Relaxed structures from a DFT study of interstitial F at the coherent interface of C54 TiSi2(001) with O-terminated α-quartz SiO2(0001)

They can include metastable forms and reference structures, such as a clean host or a free molecule. Learned potentials proposed many of the starting structures, and made any amorphous part.

A slab (FO36Si53Ti19, net moment 0.1 μB), relaxed in r2SCAN with the first 18 atoms held:
109
Lattice="7.1153 4.1324 0 -7.1577 4.1324 0 0 0 37.04" pbc="T T F"
Si -4.676 4.954 15.169
Si 0.068 4.98 15.175
Si 4.831 4.99 15.181
O -5.15 3.595 15.866
O -0.385 3.609 15.864
O 4.371 3.619 15.863
O 2.377 1.972 16.343
O -2.396 1.996 16.363
O -0.05 6.122 16.351
Ti -0.74 3.095 17.642
Ti 4.021 3.1 17.641
Ti 1.616 7.224 17.646
Si -3.191 1.908 17.869
Si 1.578 1.91 17.852
Si -0.834 6.043 17.862
Si -0.539 0.388 18.054
Si -2.941 4.523 18.057
Si 1.821 4.516 18.051
O -0.46 1.628 6.484
O -2.864 5.768 6.49
O 1.909 5.768 6.485
O -0.681 2.889 7.469
O 4.079 2.897 7.476
O 1.686 7.028 7.47
Si -0.056 1.504 8.044
Si -2.457 5.641 8.049
Si 2.308 5.641 8.046
O 1.452 1.464 8.556
O -0.948 5.594 8.556
O 3.813 5.598 8.563
O -0.906 0.633 9.105
O -3.309 4.774 9.111
O 1.452 4.772 9.103
Si -4.787 4.984 9.724
Si -0.024 4.98 9.719
Si 4.735 4.978 9.725
O -5.323 3.572 10.291
O -0.554 3.564 10.284
O 4.198 3.567 10.293
O -2.348 1.847 10.997
O 2.394 1.857 10.994
O 0.001 5.982 10.992
Si -1.418 3.038 11.55
Si 3.328 3.041 11.557
Si 0.926 7.173 11.554
O 0.027 0.053 12.186
O -2.357 4.189 12.173
O 2.397 4.193 12.188
O -0.422 2.545 12.725
O 4.317 2.538 12.732
O 1.923 6.679 12.728
Si 0.103 1.162 13.361
Si -2.299 5.289 13.355
Si 2.457 5.301 13.364
O 1.61 1.321 13.903
O -0.797 5.473 13.904
O 3.959 5.484 13.915
O -3.164 4.827 14.638
O 1.583 4.858 14.648
O -0.771 0.734 14.65
Ti -4.345 5.243 20.006
Ti 0.414 5.243 20.003
Ti 5.172 5.243 20.008
Si -4.338 2.51 20.062
Si 0.423 2.504 20.054
Si -1.964 3.815 20.089
Si 2.795 3.815 20.087
Si -1.978 6.639 20.063
Si 0.395 7.95 20.087
Ti 0.431 1.111 22.202
Si -1.915 2.489 22.203
Si 2.846 2.485 22.2
Si -4.374 3.848 22.18
Si 0.387 3.848 22.172
Si 5.14 3.849 22.183
Ti -1.968 5.237 22.208
Ti 2.792 5.237 22.201
Si 0.441 6.62 22.198
Si -0.803 1.767 24.344
Ti -3.155 3.165 24.331
Ti 1.607 3.169 24.321
Si -0.741 4.549 24.317
Si -5.498 4.584 24.318
Si 4.022 4.576 24.336
Si -3.19 5.906 24.338
Si 1.563 5.898 24.319
Ti -0.79 7.313 24.33
Si -0.781 5.904 26.426
Ti 1.601 7.302 26.422
Si 1.6 1.785 26.461
Ti -0.796 3.18 26.484
Ti 4.008 3.168 26.47
Si -3.148 4.547 26.49
Si 1.65 4.55 26.457
Si 6.375 4.552 26.512
Si 3.95 5.928 26.52
Si 0.375 2.425 28.539
Si -1.809 6.517 28.524
Si -2.021 3.982 28.642
Si 2.828 3.976 28.57
Ti -4.4 5.245 28.633
Ti 0.419 5.154 28.608
Si 2.704 6.517 28.593
Si 0.419 7.861 28.564
Ti -1.903 1.153 28.8
Si 1.553 3.277 30.388
Si -3.438 3.45 30.407
Ti 0.484 0.985 30.53
F -1.415 0.856 30.802

A slab (O36Si53Ti19, net moment 1 μB), relaxed in r2SCAN with the first 18 atoms held:
108
Lattice="7.1153 4.1324 0 -7.1577 4.1324 0 0 0 37.04" pbc="T T F"
Si -4.676 4.954 15.169
Si 0.068 4.98 15.175
Si 4.831 4.99 15.181
O -5.15 3.595 15.866
O -0.385 3.609 15.864
O 4.371 3.619 15.863
O 2.377 1.972 16.343
O -2.396 1.996 16.363
O -0.05 6.122 16.351
Ti -0.74 3.095 17.642
Ti 4.021 3.1 17.641
Ti 1.616 7.224 17.646
Si -3.191 1.908 17.869
Si 1.578 1.91 17.852
Si -0.834 6.043 17.862
Si -0.539 0.388 18.054
Si -2.941 4.523 18.057
Si 1.821 4.516 18.051
O -0.459 1.627 6.485
O -2.864 5.768 6.49
O 1.909 5.77 6.486
O -0.681 2.888 7.469
O 4.08 2.896 7.475
O 1.687 7.029 7.472
Si -0.055 1.504 8.045
Si -2.456 5.641 8.049
Si 2.308 5.642 8.047
O 1.453 1.465 8.557
O -0.947 5.594 8.556
O 3.814 5.597 8.563
O -0.905 0.632 9.106
O -3.308 4.774 9.112
O 1.453 4.773 9.104
Si -4.786 4.985 9.725
Si -0.023 4.981 9.72
Si 4.736 4.978 9.725
O -5.322 3.573 10.292
O -0.553 3.565 10.284
O 4.198 3.567 10.294
O -2.348 1.848 10.997
O 2.395 1.858 10.995
O 0.001 5.983 10.992
Si -1.418 3.039 11.55
Si 3.328 3.042 11.557
Si 0.926 7.174 11.555
O 0.027 0.054 12.186
O -2.356 4.19 12.173
O 2.397 4.194 12.188
O -0.422 2.546 12.726
O 4.317 2.539 12.733
O 1.922 6.68 12.729
Si 0.103 1.162 13.361
Si -2.299 5.29 13.355
Si 2.457 5.301 13.365
O 1.61 1.321 13.904
O -0.797 5.473 13.904
O 3.959 5.485 13.915
O -0.771 0.734 14.65
O -3.164 4.827 14.638
O 1.584 4.858 14.649
Ti -4.345 5.244 20.005
Ti 0.415 5.244 20.004
Ti 5.174 5.244 20.01
Si -4.337 2.51 20.061
Si 0.424 2.506 20.053
Si -1.964 3.817 20.088
Si 2.797 3.818 20.086
Si -1.977 6.642 20.063
Si 0.395 7.95 20.087
Ti 0.43 1.113 22.203
Si -1.911 2.49 22.203
Si 2.844 2.486 22.195
Si -4.376 3.853 22.177
Si 0.388 3.85 22.175
Si 5.142 3.851 22.187
Ti -1.964 5.237 22.208
Ti 2.793 5.24 22.201
Si 0.44 6.622 22.2
Si -0.803 1.778 24.347
Ti -3.161 3.165 24.32
Ti 1.612 3.173 24.318
Si -0.738 4.542 24.336
Si -5.499 4.586 24.32
Si 4.023 4.584 24.337
Si -3.193 5.907 24.327
Si 1.556 5.901 24.32
Ti -0.789 7.306 24.331
Ti 1.576 7.305 26.425
Si 1.573 1.798 26.461
Ti -0.788 3.16 26.534
Ti 3.999 3.172 26.457
Si -3.135 4.545 26.451
Si 1.623 4.55 26.466
Si 6.384 4.549 26.496
Si -0.8 5.902 26.451
Si 3.908 5.948 26.501
Ti -1.988 1.155 28.64
Si 2.825 3.998 28.557
Si -2.009 4.052 28.621
Ti 0.42 5.145 28.641
Ti -4.304 5.325 28.572
Si -1.83 6.604 28.562
Si 2.62 6.573 28.626
Si 0.306 7.868 28.616
Si 0.383 2.319 28.654
Si 1.635 3.198 30.41
Si -3.37 3.425 30.416
Ti -5.715 4.75 30.563

A slab (FO36Si53Ti19, net moment 0.6 μB), relaxed in r2SCAN with the first 18 atoms held:
109
Lattice="7.1153 4.1324 0 -7.1577 4.1324 0 0 0 37.04" pbc="T T F"
Si -4.676 4.954 15.169
Si 0.068 4.98 15.175
Si 4.831 4.99 15.181
O -5.15 3.595 15.866
O -0.385 3.609 15.864
O 4.371 3.619 15.863
O 2.377 1.972 16.343
O -2.396 1.996 16.363
O -0.05 6.122 16.351
Ti -0.74 3.095 17.642
Ti 4.021 3.1 17.641
Ti 1.616 7.224 17.646
Si -3.191 1.908 17.869
Si 1.578 1.91 17.852
Si -0.834 6.043 17.862
Si -0.539 0.388 18.054
Si -2.941 4.523 18.057
Si 1.821 4.516 18.051
O -0.459 1.628 6.484
O -2.863 5.768 6.49
O 1.909 5.77 6.485
O -0.681 2.889 7.468
O 4.08 2.897 7.475
O 1.687 7.029 7.471
Si -0.055 1.504 8.044
Si -2.456 5.641 8.049
Si 2.309 5.642 8.046
O 1.453 1.465 8.556
O -0.947 5.594 8.556
O 3.815 5.597 8.562
O -0.905 0.633 9.105
O -3.308 4.774 9.111
O 1.453 4.772 9.103
Si -4.786 4.985 9.724
Si -0.023 4.981 9.719
Si 4.736 4.978 9.725
O -5.322 3.573 10.291
O -0.553 3.565 10.284
O 4.199 3.567 10.293
O -2.348 1.848 10.997
O 2.395 1.858 10.995
O 0.001 5.983 10.992
Si -1.417 3.039 11.55
Si 3.329 3.042 11.557
Si 0.927 7.174 11.554
O 0.027 0.054 12.185
O -2.356 4.19 12.172
O 2.398 4.195 12.187
O -0.422 2.546 12.726
O 4.318 2.539 12.733
O 1.922 6.68 12.729
Si 0.103 1.162 13.361
Si -2.299 5.29 13.355
Si 2.457 5.301 13.364
O 1.61 1.321 13.904
O -0.797 5.472 13.904
O 3.959 5.485 13.915
O -0.771 0.734 14.65
O -3.164 4.827 14.638
O 1.583 4.858 14.648
Ti -4.343 5.245 20.009
Ti 0.415 5.244 20.004
Ti 5.173 5.244 20.008
Si -4.335 2.509 20.064
Si 0.425 2.506 20.056
Si -1.962 3.817 20.087
Si 2.794 3.819 20.09
Si -1.977 6.643 20.058
Si 0.396 7.951 20.086
Ti 0.444 1.105 22.204
Si -1.911 2.487 22.198
Si 2.85 2.49 22.206
Si -4.375 3.849 22.187
Si 0.395 3.848 22.173
Si 5.142 3.854 22.18
Ti -1.968 5.244 22.202
Ti 2.793 5.242 22.21
Si 0.448 6.62 22.199
Si -0.796 1.754 24.313
Ti -3.144 3.181 24.328
Ti 1.608 3.162 24.329
Si -0.733 4.57 24.298
Si 4.02 4.567 24.334
Si -3.198 5.905 24.346
Si 1.571 5.927 24.349
Ti -0.787 7.302 24.318
Si -5.489 4.565 24.354
Ti -0.79 3.181 26.407
Si -0.793 5.895 26.431
Si -0.692 0.406 26.455
Si 1.626 1.791 26.508
Ti 4.011 3.169 26.486
Si 1.627 4.548 26.453
Si -3.143 4.553 26.52
Si 3.944 5.937 26.455
Ti 1.603 7.306 26.55
Ti -1.931 1.132 28.523
Si 0.336 2.491 28.472
Si -1.92 3.989 28.579
Si 2.774 3.958 28.57
Ti 0.448 5.21 28.606
Si -1.776 6.558 28.55
Ti -4.371 5.243 28.718
Si 2.848 6.484 28.67
Si 0.304 8.014 28.743
Si -2.791 2.874 30.423
Si 1.566 3.136 30.359
Ti -0.28 1.386 30.712
F 6.588 4.411 32.09

A slab (FO36Si53Ti19, net moment 0.9 μB), relaxed in r2SCAN with the first 18 atoms held:
109
Lattice="7.1153 4.1324 0 -7.1577 4.1324 0 0 0 37.04" pbc="T T F"
Si -4.676 4.954 15.169
Si 0.068 4.98 15.175
Si 4.831 4.99 15.181
O -5.15 3.595 15.866
O -0.385 3.609 15.864
O 4.371 3.619 15.863
O 2.377 1.972 16.343
O -2.396 1.996 16.363
O -0.05 6.122 16.351
Ti -0.74 3.095 17.642
Ti 4.021 3.1 17.641
Ti 1.616 7.224 17.646
Si -3.191 1.908 17.869
Si 1.578 1.91 17.852
Si -0.834 6.043 17.862
Si -0.539 0.388 18.054
Si -2.941 4.523 18.057
Si 1.821 4.516 18.051
O -0.459 1.627 6.485
O -2.864 5.768 6.491
O 1.908 5.769 6.486
O -0.681 2.889 7.469
O 4.079 2.896 7.476
O 1.686 7.029 7.471
Si -0.055 1.504 8.045
Si -2.457 5.641 8.05
Si 2.308 5.642 8.047
O 1.452 1.465 8.557
O -0.948 5.594 8.556
O 3.814 5.597 8.563
O -0.906 0.633 9.106
O -3.309 4.773 9.112
O 1.452 4.772 9.104
Si -4.786 4.984 9.725
Si -0.024 4.98 9.72
Si 4.735 4.978 9.725
O -5.323 3.573 10.292
O -0.554 3.564 10.284
O 4.198 3.567 10.294
O -2.348 1.848 10.997
O 2.394 1.857 10.995
O 0.001 5.982 10.993
Si -1.418 3.038 11.551
Si 3.328 3.042 11.557
Si 0.926 7.173 11.555
O 0.027 0.053 12.187
O -2.357 4.189 12.173
O 2.397 4.193 12.188
O -0.422 2.545 12.726
O 4.318 2.538 12.733
O 1.922 6.679 12.728
Si 0.103 1.162 13.361
Si -2.299 5.289 13.355
Si 2.457 5.301 13.365
O 1.61 1.321 13.904
O -0.797 5.472 13.904
O 3.959 5.484 13.915
O -3.164 4.827 14.638
O 1.584 4.858 14.649
O -0.771 0.734 14.65
Ti -4.344 5.244 20.008
Ti 0.414 5.242 20.003
Ti 5.172 5.243 20.008
Si -4.335 2.508 20.064
Si 0.425 2.506 20.055
Si -1.963 3.817 20.087
Si 2.792 3.818 20.091
Si -1.978 6.64 20.058
Si 0.395 7.949 20.085
Ti 0.44 1.105 22.202
Si -1.915 2.486 22.197
Si 2.851 2.488 22.207
Si -4.376 3.85 22.183
Si 0.392 3.847 22.172
Si 5.139 3.854 22.18
Ti -1.97 5.245 22.205
Ti 2.795 5.239 22.211
Si 0.448 6.617 22.198
Si -0.804 1.755 24.31
Ti -3.149 3.183 24.322
Ti 1.603 3.156 24.323
Si -5.493 4.562 24.347
Si -0.738 4.578 24.308
Si 1.568 5.916 24.343
Ti -0.791 7.301 24.312
Si 4.016 4.55 24.35
Si -3.202 5.911 24.362
Si -0.687 0.412 26.442
Ti -0.809 3.185 26.402
Si 1.63 4.533 26.439
Si -0.815 5.893 26.428
Si 3.928 5.938 26.434
Si 1.634 1.788 26.498
Si -3.151 4.559 26.521
Ti 1.583 7.301 26.539
Ti 4.025 3.162 26.56
Si 0.341 2.505 28.446
Ti -1.922 1.188 28.483
Si -1.914 4.035 28.578
Si 2.74 3.965 28.58
Ti 0.441 5.223 28.551
Si 2.818 6.484 28.64
Ti -4.416 5.225 28.72
Si 0.273 7.967 28.73
Si -1.793 6.552 28.78
Si -2.816 2.841 30.391
Si 1.535 3.116 30.374
F -2.298 6.662 30.365
Ti -0.357 1.463 30.537
